Relaxed point defects in Sn2S3 (Pnma)

Each is one defect in a periodic cell, named by the atoms that it adds and removes. Nearby atoms may have rearranged, and its site needn't be the most stable one. Unless it was free, the lattice is the bulk crystal's, which may come from another functional.

S in place of one Sn atom (S37Sn23, charge -1, atomic moments summing to 0.7 μB), relaxed in r2SCAN+rVV10:
60
Lattice="8.9732 -3.7579 0 0 11.2736 0 0 3.7579 14.0834" pbc="T T T"
S 5.92 0.982 0.054
S 5.92 4.708 0.105
S 5.929 8.511 0.089
Sn 1.411 0.981 0.718
Sn 1.42 4.732 0.705
Sn 1.396 8.512 0.707
S 8.774 -0.898 1.514
S 8.774 2.849 1.508
S 8.756 6.641 1.527
Sn 4.271 -0.897 2.259
Sn 4.286 2.835 2.288
Sn 4.276 6.616 2.26
S 2.561 4.727 2.934
S 2.544 8.493 2.926
S 2.537 0.968 2.952
S 7.068 4.714 4.048
S 7.126 0.939 4.108
S 7.127 8.471 4.114
Sn 8.826 2.857 4.683
Sn 8.88 -0.941 4.845
Sn 8.839 6.585 4.777
S 4.35 2.838 5.54
S 4.292 6.621 5.511
S 4.368 10.333 5.494
Sn 5.982 0.931 6.319
Sn 5.915 4.726 6.265
Sn 5.966 8.46 6.326
S 1.561 12.202 6.857
S 1.499 4.691 6.96
S 1.484 8.489 6.962
S 7.545 2.862 7.088
S 7.489 6.546 7.101
S 7.53 -0.954 7.162
Sn 3.059 10.41 7.683
Sn 2.996 2.762 7.802
Sn 3.044 6.572 7.773
S 4.755 0.961 8.517
S 4.681 4.711 8.522
S 4.673 8.44 8.512
Sn 8.9 4.467 9.051
Sn 0.285 4.469 9.437
S 0.389 10.6 9.889
S 1.823 6.674 9.974
S 2.084 2.831 10.069
S 2.346 10.407 10.103
S 6.438 2.875 11.087
S 6.378 6.635 11.104
S 6.337 10.347 11.15
Sn 4.626 4.721 11.623
Sn 4.639 12.286 11.743
Sn 4.618 8.456 11.808
S 0.124 4.727 12.578
S 0.155 8.477 12.577
S 0.134 12.281 12.604
Sn 7.499 6.605 13.336
Sn 7.485 2.88 13.368
Sn 7.468 10.365 13.381
S 2.967 2.871 13.973
S 2.976 6.608 13.98
S 2.971 10.387 13.962
